Relaxed structures: P63/mcm Ti5Si3(10-10) on R3m GeTe(11-20)

2 cells of Ti5Si3(10-10) on 3 of GeTe(11-20), with [1-210] along [1-102]; the film is strained by +2.9% and −0.4% in the plane and −0.7% along its normal. The learned potential PET-MAD placed the film on the substrate, for up to three pairs of terminations. DFT then relaxed up to 6 Å on each side of the interface, with the rest of the substrate held and the rest of the film rigid, and the same atoms of each slab alone.

The interface (33 Ge, 24 Si, 33 Te and 40 Ti atoms), relaxed in r2SCAN+rVV10:
130
Lattice="4.6005 6.0019 0 -8.358 6.0019 0 0 0 48" pbc="T T F"
Te -0.215 2.761 6.947
Te -4.253 8.762 6.947
Te 0.066 8.762 6.947
Ge -4.338 6.07 7.216
Ge -0.019 6.07 7.216
Ge 4.301 6.07 7.216
Ge -2.24 2.937 8.827
Ge 2.08 2.937 8.827
Ge -1.959 8.939 8.827
Te -6.555 5.783 9.02
Te -2.236 5.783 9.02
Te 2.084 5.783 9.02
Te -0.178 2.795 11.213
Te -4.216 8.796 11.213
Te 0.103 8.796 11.213
Ge -0.087 0.078 11.292
Ge -4.125 6.08 11.292
Ge 0.194 6.08 11.292
Ge -2.038 2.988 13.277
Ge 2.281 2.988 13.277
Te -6.506 5.795 13.277
Te -2.186 5.795 13.277
Te 2.133 5.795 13.277
Ge -1.757 8.99 13.277
Te -0.167 2.794 15.365
Ge -4.057 5.989 15.365
Ge 0.262 5.989 15.365
Ge 4.582 5.989 15.365
Te -4.206 8.796 15.365
Te 0.114 8.796 15.365
Ge -2.038 2.988 17.453
Ge 2.281 2.988 17.453
Te -6.506 5.795 17.453
Te -2.186 5.795 17.453
Te 2.133 5.795 17.453
Ge -1.757 8.99 17.453
Te -0.167 2.794 19.542
Ge -4.057 5.989 19.542
Ge 0.262 5.989 19.542
Ge 4.582 5.989 19.542
Te -4.206 8.796 19.542
Te 0.114 8.796 19.542
Ge -2.038 2.988 21.63
Ge 2.281 2.988 21.63
Te -6.506 5.795 21.63
Te -2.186 5.795 21.63
Te 2.133 5.795 21.63
Ge -1.757 8.99 21.63
Te -4.209 8.799 23.711
Te 0.108 8.793 23.728
Te -0.146 2.78 23.766
Ge -4.136 5.974 23.818
Ge 0.07 6.001 23.78
Ge -3.757 11.942 23.763
Ge 2.16 3.017 25.698
Ge -1.88 9.031 25.738
Ge -2.104 3.093 25.797
Te -6.455 5.776 25.787
Te 2.128 5.795 25.812
Te -2.157 5.858 25.766
Te -0.131 2.977 27.766
Te -0.055 8.828 27.898
Te -4.231 8.873 27.898
Ge 1.679 5.664 28.417
Ge -6.685 5.603 28.714
Ge -2.427 6.187 28.708
Ti 0.104 1.353 29.976
Ti -0.819 4.443 29.98
Ti -4.152 4.535 29.965
Ti -4.982 7.282 29.969
Ti -2.217 8.914 30.133
Ti -0.193 7.322 30.188
Ti -4.301 10.46 30.172
Si -2.405 2.498 30.808
Si 1.673 3.285 30.816
Ti 1.925 5.884 30.779
Si -6.523 5.395 31.074
Si -2.593 6.439 31.064
Si -4.169 8.5 32.124
Si -0.313 9.308 32.125
Si -0.144 5.56 32.232
Si 4.004 6.253 32.22
Ti -0.367 2.909 32.507
Ti -2.481 4.38 32.615
Ti -4.55 5.904 32.608
Ti -6.616 7.428 32.638
Ti 2.4 4.435 33.164
Ti 1.472 7.38 33.159
Ti -1.776 7.496 33.239
Ti -2.719 10.318 33.243
Ti -0.399 0.654 34.724
Si 1.143 2.849 34.719
Si -1.882 2.969 34.717
Ti -4.591 3.649 34.693
Ti -0.339 5.16 34.726
Si -3.024 5.835 34.734
Si -6.068 5.973 34.738
Ti -4.503 8.163 34.693
Ti 2.397 4.427 36.32
Ti -1.782 7.428 36.32
Ti 1.468 7.386 36.319
Ti -2.711 10.387 36.319
Ti -2.459 4.405 36.848
Ti -6.638 7.406 36.848
Ti -0.369 2.905 36.858
Ti -4.548 5.906 36.858
Si -0.023 5.471 37.221
Si 3.887 6.34 37.221
Si -4.202 8.472 37.221
Si -0.292 9.341 37.221
Si -2.312 2.479 38.608
Si 1.576 3.33 38.606
Si -6.491 5.48 38.608
Si -2.603 6.33 38.606
Ti -0.158 7.406 38.948
Ti -4.337 10.407 38.948
Ti 1.932 5.905 38.974
Ti -2.247 8.906 38.974
Ti 0.105 1.402 39.511
Ti -4.074 4.403 39.511
Ti -0.839 4.407 39.511
Ti -5.018 7.408 39.511
Ti -2.653 2.006 41.024
Ti 1.914 3.804 41.022
Ti -6.832 5.007 41.024
Ti -2.265 6.805 41.022
Si 3.54 5.825 41.087
Si 0.326 5.988 41.087
Si -0.639 8.826 41.087
Si -3.853 8.989 41.087

The strained slab of P63/mcm Ti5Si3(10-10) alone (24 Si and 40 Ti atoms), relaxed in r2SCAN+rVV10:
64
Lattice="4.6005 6.0019 0 -8.358 6.0019 0 0 0 24" pbc="T T F"
Ti 0.037 1.325 6.553
Ti -4.142 4.327 6.553
Ti -0.781 4.51 6.553
Ti -4.961 7.511 6.553
Si -2.312 2.475 6.896
Si 1.567 3.361 6.894
Si -6.491 5.476 6.896
Si -2.612 6.362 6.895
Ti 1.927 5.919 6.992
Ti -0.162 7.42 6.968
Ti -2.252 8.92 6.991
Ti -4.341 10.42 6.968
Si -0.003 5.529 8.717
Si 3.857 6.309 8.717
Si -4.181 8.53 8.717
Si -0.321 9.31 8.717
Ti -0.372 2.918 8.91
Ti -2.462 4.418 8.898
Ti -4.551 5.919 8.91
Ti -6.641 7.419 8.898
Ti 2.353 4.388 9.477
Ti -1.826 7.389 9.477
Ti 1.502 7.45 9.477
Ti -2.677 10.451 9.477
Ti -0.418 0.699 11.143
Si 1.166 2.826 11.102
Si -1.911 3.01 11.101
Ti -4.597 3.7 11.143
Ti -0.327 5.137 11.143
Si -3.013 5.827 11.102
Si -6.09 6.011 11.101
Ti -4.506 8.138 11.143
Ti 2.393 4.439 12.714
Ti -1.786 7.44 12.714
Ti 1.464 7.398 12.712
Ti -2.715 10.399 12.712
Ti -2.463 4.418 13.242
Ti -6.642 7.419 13.242
Ti -0.373 2.917 13.253
Ti -4.552 5.918 13.253
Si -0.027 5.483 13.615
Si 3.883 6.352 13.615
Si -4.207 8.484 13.615
Si -0.296 9.353 13.615
Si -2.316 2.491 15.002
Si 1.572 3.342 15
Si -6.495 5.492 15.002
Si -2.607 6.343 15
Ti -0.162 7.418 15.342
Ti -4.341 10.419 15.342
Ti 1.928 5.917 15.368
Ti -2.251 8.918 15.368
Ti 0.101 1.415 15.905
Ti -4.078 4.416 15.905
Ti -0.843 4.42 15.905
Ti -5.022 7.42 15.905
Ti -2.657 2.018 17.418
Ti 1.91 3.816 17.416
Ti -6.836 5.019 17.418
Ti -2.269 6.817 17.416
Si 3.536 5.838 17.481
Si 0.322 6 17.482
Si -0.643 8.839 17.481
Si -3.857 9.001 17.482

The interface (33 Ge, 24 Si, 33 Te and 40 Ti atoms), relaxed in r2SCAN+rVV10:
130
Lattice="4.6005 6.0019 0 -8.358 6.0019 0 0 0 48" pbc="T T F"
Te -0.215 2.761 6.95
Te -4.253 8.762 6.95
Te 0.066 8.762 6.95
Ge -4.338 6.07 7.22
Ge -0.019 6.07 7.22
Ge 4.301 6.07 7.22
Ge -2.24 2.937 8.831
Ge 2.08 2.937 8.831
Ge -1.959 8.939 8.831
Te -6.555 5.783 9.023
Te -2.236 5.783 9.023
Te 2.084 5.783 9.023
Te -0.178 2.795 11.217
Te -4.216 8.796 11.217
Te 0.103 8.796 11.217
Ge -0.087 0.078 11.296
Ge -4.125 6.08 11.296
Ge 0.194 6.08 11.296
Ge -2.038 2.988 13.28
Ge 2.281 2.988 13.28
Te -6.506 5.795 13.28
Te -2.186 5.795 13.28
Te 2.133 5.795 13.28
Ge -1.757 8.99 13.28
Te -0.167 2.794 15.369
Ge -4.057 5.989 15.369
Ge 0.262 5.989 15.369
Ge 4.582 5.989 15.369
Te -4.206 8.796 15.369
Te 0.114 8.796 15.369
Ge -2.038 2.988 17.457
Ge 2.281 2.988 17.457
Te -6.506 5.795 17.457
Te -2.186 5.795 17.457
Te 2.133 5.795 17.457
Ge -1.757 8.99 17.457
Te -0.167 2.794 19.545
Ge -4.057 5.989 19.545
Ge 0.262 5.989 19.545
Ge 4.582 5.989 19.545
Te -4.206 8.796 19.545
Te 0.114 8.796 19.545
Ge -2.038 2.988 21.634
Ge 2.281 2.988 21.634
Te -6.506 5.795 21.634
Te -2.186 5.795 21.634
Te 2.133 5.795 21.634
Ge -1.757 8.99 21.634
Te -4.182 8.81 23.693
Te -0.089 2.776 23.75
Ge -4.035 5.983 23.765
Te 0.045 8.813 23.816
Ge 4.376 5.9 23.907
Ge 0.165 5.96 23.884
Ge 2.123 3.097 25.584
Ge -2.138 3.162 25.654
Te -2.202 5.842 25.789
Te 2.156 5.796 25.803
Te -6.536 5.765 25.906
Ge -1.812 9.012 25.859
Te -0.262 2.928 27.665
Te 0.229 8.592 27.806
Ge -7.492 5.455 28.418
Te -5.182 8.473 29.157
Ge -2.969 6.307 29.282
Ge 0.989 4.753 29.352
Si 0.324 1.04 30.127
Ti -1.21 3.312 30.141
Si -3.902 3.887 30.096
Ti 3.426 4.901 30.076
Ti -5.448 6.074 30.129
Si 1.885 7.069 30.132
Ti -0.848 7.504 30.107
Si -2.244 9.868 30.083
Ti 1.56 2.569 31.635
Ti -3.56 8.338 31.575
Ti -2.664 5.437 31.772
Ti 0.572 5.467 31.758
Ti -7.484 5.437 32.126
Ti -1.211 0.969 32.227
Ti -3.32 2.449 32.169
Ti -5.383 3.947 32.189
Si -0.889 3.528 32.633
Si 3.081 4.4 32.597
Si -5.098 6.522 32.614
Si -1.165 7.386 32.623
Si 0.771 1.367 33.936
Si -2.764 9.509 33.92
Si -3.451 4.345 33.994
Si 1.439 6.542 33.987
Ti 1.095 3.954 34.324
Ti -3.118 6.936 34.327
Ti -5.185 8.464 34.337
Ti -1.006 5.457 34.373
Ti -1.671 2.423 34.899
Ti -5.867 5.408 34.892
Ti 3.86 5.482 34.894
Ti -0.345 8.466 34.904
Ti 1.02 1.712 36.471
Si 2.611 3.87 36.471
Si -0.456 4.032 36.471
Ti -3.159 4.713 36.471
Ti 1.138 6.189 36.471
Si -1.568 6.871 36.471
Si -4.635 7.033 36.471
Ti -3.041 9.19 36.471
Ti -1.676 2.436 38.043
Ti -5.855 5.437 38.043
Ti 3.829 5.462 38.047
Ti -0.35 8.463 38.047
Ti 1.076 3.949 38.649
Ti -1.012 5.45 38.63
Ti -3.103 6.95 38.649
Ti -5.191 8.451 38.63
Si 0.717 1.352 38.916
Si -3.462 4.353 38.916
Si 1.438 6.548 38.916
Si -2.741 9.549 38.916
Si -0.878 3.531 40.471
Si 3.031 4.365 40.475
Si -5.057 6.532 40.471
Si -1.148 7.366 40.475
Ti -1.223 0.948 40.653
Ti -3.313 2.449 40.668
Ti -5.402 3.949 40.653
Ti -7.492 5.45 40.668
Ti 1.482 2.408 41.085
Ti -2.697 5.409 41.085
Ti 0.67 5.49 41.084
Ti -3.509 8.491 41.084

The strained slab of P63/mcm Ti5Si3(10-10) alone (24 Si and 40 Ti atoms), relaxed in r2SCAN+rVV10:
64
Lattice="4.6005 6.0019 0 -8.358 6.0019 0 0 0 24" pbc="T T F"
Si 0.433 0.786 6.463
Si -3.746 3.786 6.464
Si 1.733 7.15 6.463
Si -2.446 10.15 6.463
Ti -1.112 3.079 6.553
Ti 3.278 4.857 6.553
Ti -5.292 6.078 6.553
Ti -0.901 7.857 6.553
Ti 1.549 2.455 8.06
Ti -2.629 5.456 8.06
Ti 0.616 5.479 8.059
Ti -3.563 8.48 8.06
Ti -1.217 0.966 8.572
Ti -5.397 3.967 8.572
Ti -3.307 2.467 8.651
Ti -7.486 5.468 8.651
Si -0.849 3.542 8.981
Si 3.014 4.393 8.981
Si -5.028 6.543 8.981
Si -1.164 7.394 8.981
Si 0.721 1.405 10.362
Si -3.458 4.407 10.362
Si 1.444 6.529 10.362
Si -2.735 9.53 10.362
Ti 1.083 3.967 10.732
Ti -1.007 5.468 10.736
Ti -3.096 6.968 10.732
Ti -5.186 8.469 10.736
Ti -1.69 2.444 11.286
Ti -5.869 5.445 11.286
Ti 3.855 5.49 11.287
Ti -0.324 8.491 11.287
Ti 1.025 1.729 12.867
Si 2.615 3.886 12.866
Si -0.452 4.049 12.866
Ti -3.154 4.73 12.867
Ti 1.143 6.205 12.866
Si -1.564 6.887 12.866
Si -4.63 7.05 12.866
Ti -3.036 9.206 12.866
Ti -1.672 2.453 14.439
Ti -5.851 5.453 14.439
Ti 3.833 5.478 14.443
Ti -0.346 8.479 14.443
Ti 1.081 3.965 15.044
Ti -1.008 5.466 15.026
Ti -3.098 6.966 15.044
Ti -5.187 8.467 15.026
Si 0.721 1.368 15.312
Si -3.458 4.369 15.312
Si 1.442 6.564 15.311
Si -2.737 9.565 15.311
Si -0.873 3.547 16.866
Si 3.036 4.381 16.871
Si -5.052 6.548 16.866
Si -1.143 7.382 16.871
Ti -1.219 0.964 17.048
Ti -5.398 3.965 17.048
Ti -3.309 2.465 17.064
Ti -7.488 5.466 17.064
Ti 1.486 2.424 17.48
Ti -2.693 5.425 17.48
Ti 0.674 5.506 17.479
Ti -3.505 8.507 17.479

The interface (33 Ge, 24 Si, 33 Te and 40 Ti atoms), relaxed in r2SCAN+rVV10:
130
Lattice="4.6005 6.0019 0 -8.358 6.0019 0 0 0 48" pbc="T T F"
Te -0.215 2.761 6.971
Te -4.253 8.762 6.971
Te 0.066 8.762 6.971
Ge -4.338 6.07 7.241
Ge -0.019 6.07 7.241
Ge 4.301 6.07 7.241
Ge -2.24 2.937 8.852
Ge 2.08 2.937 8.852
Ge -1.959 8.939 8.852
Te -6.555 5.783 9.045
Te -2.236 5.783 9.045
Te 2.084 5.783 9.045
Te -0.178 2.795 11.238
Te -4.216 8.796 11.238
Te 0.103 8.796 11.238
Ge -0.087 0.078 11.317
Ge -4.125 6.08 11.317
Ge 0.194 6.08 11.317
Ge -2.038 2.988 13.302
Ge 2.281 2.988 13.302
Te -6.506 5.795 13.302
Te -2.186 5.795 13.302
Te 2.133 5.795 13.302
Ge -1.757 8.99 13.302
Te -0.167 2.794 15.39
Ge -4.057 5.989 15.39
Ge 0.262 5.989 15.39
Ge 4.582 5.989 15.39
Te -4.206 8.796 15.39
Te 0.114 8.796 15.39
Ge -2.038 2.988 17.478
Ge 2.281 2.988 17.478
Te -6.506 5.795 17.478
Te -2.186 5.795 17.478
Te 2.133 5.795 17.478
Ge -1.757 8.99 17.478
Te -0.167 2.794 19.567
Ge -4.057 5.989 19.567
Ge 0.262 5.989 19.567
Ge 4.582 5.989 19.567
Te -4.206 8.796 19.567
Te 0.114 8.796 19.567
Ge -2.038 2.988 21.655
Ge 2.281 2.988 21.655
Te -6.506 5.795 21.655
Te -2.186 5.795 21.655
Te 2.133 5.795 21.655
Ge -1.757 8.99 21.655
Te -0.142 2.789 23.751
Ge 0.132 5.948 23.827
Te -4.152 8.788 23.76
Te 0.146 8.777 23.769
Ge -3.78 11.953 23.825
Ge -4.11 5.956 23.866
Ge -2.073 3.034 25.721
Ge 2.156 3.092 25.745
Ge -1.912 9.058 25.658
Te -6.379 5.762 25.798
Te -2.144 5.773 25.836
Te 2.051 5.813 25.829
Te 0.12 8.908 27.945
Te -4.314 9.064 27.91
Te 0.055 2.679 27.963
Ge 4.424 5.909 28.076
Ge 0.18 6.123 28.23
Ge -4 5.596 28.267
Si 2.323 5.629 29.695
Si -6.527 6.254 29.703
Si -2.415 3.466 29.768
Si -1.817 8.461 29.764
Ti 2.095 2.935 29.976
Ti -4.197 7.389 30.032
Ti 0.005 4.423 30.078
Ti -2.053 5.945 30.121
Ti -3.561 10.438 30.474
Ti -0.697 1.452 30.586
Ti 0.709 7.513 30.609
Ti -4.885 4.379 30.673
Si 0.593 3.004 32.173
Ti -2.112 3.721 32.226
Ti 2.179 5.169 32.185
Si -0.495 5.886 32.194
Si -3.645 6.024 32.191
Ti -6.333 6.689 32.187
Ti -2.007 8.18 32.229
Si -4.722 8.852 32.151
Ti -3.482 10.464 33.742
Ti -0.648 1.428 33.769
Ti -4.824 4.421 33.79
Ti 0.708 7.48 33.78
Ti 2.119 2.947 34.323
Ti 0.033 4.443 34.303
Ti -2.064 5.95 34.314
Ti -4.156 7.458 34.307
Si -2.404 3.374 34.693
Si 2.459 5.523 34.692
Si -6.583 6.375 34.693
Si -1.72 8.524 34.692
Si 0.16 2.522 36.074
Si -4.019 5.523 36.074
Si -0.103 6.375 36.074
Si -4.282 9.376 36.074
Ti 4.417 5.948 36.435
Ti 2.327 7.449 36.449
Ti 0.238 8.949 36.435
Ti -1.852 10.45 36.449
Ti 1.653 4.42 36.985
Ti -1.598 4.476 36.983
Ti -2.526 7.421 36.985
Ti -5.777 7.477 36.983
Ti -0.12 2.215 38.545
Ti -4.299 5.216 38.545
Ti 0.177 6.681 38.547
Ti -4.002 9.682 38.547
Si -2.811 2.879 38.572
Si -6.989 5.88 38.572
Si 2.866 6.019 38.573
Si -1.313 9.02 38.573
Ti 1.669 4.448 40.203
Ti -1.616 4.457 40.198
Ti -2.51 7.449 40.203
Ti -5.795 7.458 40.198
Ti 4.418 5.951 40.672
Ti 2.321 7.45 40.693
Ti 0.238 8.952 40.672
Ti -1.857 10.451 40.693
Si 0.141 2.515 41.059
Si -4.038 5.516 41.059
Si -0.095 6.391 41.062
Si -4.274 9.392 41.062

The strained slab of P63/mcm Ti5Si3(10-10) alone (24 Si and 40 Ti atoms), relaxed in r2SCAN+rVV10:
64
Lattice="4.6005 6.0019 0 -8.358 6.0019 0 0 0 25.6" pbc="T T F"
Si -2.36 3.377 7.114
Si 2.488 5.512 7.114
Si -6.539 6.379 7.114
Si -1.691 8.513 7.114
Ti 2.154 2.944 7.497
Ti 0.064 4.445 7.459
Ti -2.025 5.945 7.497
Ti -4.115 7.446 7.459
Ti -0.611 1.422 7.997
Ti -4.79 4.423 7.997
Ti 0.739 7.468 7.998
Ti -3.44 10.469 7.998
Si 0.59 3.013 9.59
Ti -2.066 3.722 9.627
Ti 2.195 5.168 9.627
Si -0.461 5.876 9.59
Si -3.589 6.014 9.59
Ti -6.245 6.723 9.627
Ti -1.984 8.168 9.627
Si -4.64 8.877 9.59
Ti -0.614 1.415 11.195
Ti -4.793 4.416 11.195
Ti 0.743 7.475 11.195
Ti -3.436 10.476 11.195
Ti 2.154 2.945 11.729
Ti 0.064 4.445 11.727
Ti -2.025 5.945 11.729
Ti -4.115 7.446 11.727
Si -2.368 3.371 12.111
Si 2.495 5.519 12.11
Si -6.546 6.372 12.111
Si -1.684 8.52 12.11
Si 0.196 2.518 13.492
Si -3.983 5.519 13.492
Si -0.067 6.371 13.492
Si -4.246 9.372 13.492
Ti 4.454 5.945 13.853
Ti 2.363 7.445 13.866
Ti 0.275 8.946 13.853
Ti -1.816 10.446 13.866
Ti 1.69 4.416 14.403
Ti -1.561 4.473 14.4
Ti -2.489 7.417 14.403
Ti -5.74 7.474 14.4
Ti -0.083 2.212 15.963
Si -2.774 2.876 15.99
Ti -4.262 5.213 15.963
Si -6.953 5.877 15.99
Si 2.903 6.015 15.991
Ti 0.213 6.678 15.964
Si -1.276 9.016 15.991
Ti -3.966 9.678 15.964
Ti 1.706 4.445 17.621
Ti -1.579 4.454 17.616
Ti -2.473 7.446 17.621
Ti -5.758 7.455 17.616
Ti 4.454 5.948 18.09
Ti 2.358 7.447 18.111
Ti 0.275 8.949 18.09
Ti -1.821 10.448 18.111
Si 0.177 2.511 18.477
Si -4.002 5.512 18.477
Si -0.058 6.388 18.48
Si -4.237 9.389 18.48
